Relaxed structures: Zr5MnSb2

Films of Zr5MnSb2 were cut with (100) or (101) faces. Each has the bulk's composition, and bare surfaces. Indices refer to the conventional cell of the ordered crystal (I4/mcm). The in-plane lattice was held at the bulk's, and all atoms relaxed.

Zr5MnSb2 (I4/mcm), spin-polarized, relaxed in r2SCAN (doubtful):
{"group": "I4/mcm", "cell": {"a": 11.162, "c": 5.517}, "sites": [["Mn", "4a", 0, 0, 0.25], ["Sb", "8h", 0.1632, 0.3368, 0.5], ["Zr", "4b", 0, 0.5, 0.25], ["Zr", "16k", 0.0747, 0.2086, 0]]}

The (100) surface of Zr5MnSb2 (I4/mcm), 11.0 Å film, spin-polarized, relaxed in PBEsol:
32
Lattice="11.0023 0 0 0 5.4418 0 0 0 22.978" pbc="T T F"
Sb 1.923 0 6.884
Zr 4.768 0 6.854
Zr 6.235 2.721 6.854
Sb 9.079 2.721 6.884
Zr 7.801 0 7.924
Zr 3.202 2.721 7.924
Zr 0 1.36 8.587
Zr 0 4.081 8.587
Mn 5.501 1.36 8.773
Mn 5.501 4.081 8.773
Zr 3.248 0 9.633
Zr 7.754 2.721 9.633
Sb 9.269 0 10.475
Sb 1.733 2.721 10.475
Zr 6.332 0 10.983
Zr 4.67 2.721 10.983
Zr 0.831 0 11.995
Zr 10.172 2.721 11.995
Sb 3.768 0 12.503
Sb 7.234 2.721 12.503
Zr 8.749 0 13.345
Zr 2.253 2.721 13.345
Mn 0 1.36 14.205
Mn 0 4.081 14.205
Zr 5.501 1.36 14.391
Zr 5.501 4.081 14.391
Zr 2.299 0 15.054
Zr 8.703 2.721 15.054
Sb 7.424 0 16.094
Zr 10.269 0 16.124
Zr 0.734 2.721 16.124
Sb 3.578 2.721 16.094

The (101) surface of Zr5MnSb2 (I4/mcm), 12.2 Å film, spin-polarized, relaxed in PBEsol:
40
Lattice="8.2419 0 0 -0.8983 8.1928 0 0 0 24.481" pbc="T T F"
Zr 6.261 6.262 6.805
Sb 3.592 1.842 6.988
Zr 3.456 4.731 7.163
Zr 1.052 7.543 7.429
Zr 6.37 2.632 7.627
Sb 0.341 4.64 7.615
Mn 7.602 0.258 7.979
Zr 4.171 7.775 8.253
Zr 1.19 2.065 8.866
Sb 5.14 5.143 9.424
Zr 2.28 5.333 9.657
Zr 7.449 6.905 9.693
Mn 6.911 1.25 9.826
Zr 4.408 2.338 10.026
Sb 1.846 8.147 10.313
Zr 7.422 3.741 10.66
Zr 4.615 7.671 11.385
Sb 1.908 3.297 11.712
Zr 0.241 0.871 12.035
Mn 6.027 2.047 12.24
Zr 1.402 6.082 12.24
Zr 4.59 4.36 12.446
Sb 6.82 6.281 12.769
Zr 3.529 1.256 13.096
Zr 7.558 3.619 13.821
Sb 3.406 6.749 14.168
Zr 6.493 0.469 14.455
Mn 5.138 2.839 14.655
Zr 2.459 3.99 14.788
Zr 0.561 6.873 14.824
Sb 0.959 1.503 15.057
Zr 5.674 5.434 15.615
Zr 3.681 0.827 16.228
Mn 4.077 3.418 16.502
Zr 6.571 2.451 16.854
Sb 0.084 4.87 16.866
Zr 2.892 5.894 17.052
Zr -0.166 7.977 17.318
Sb 5.19 7.797 17.493
Zr 1.949 2.74 17.676
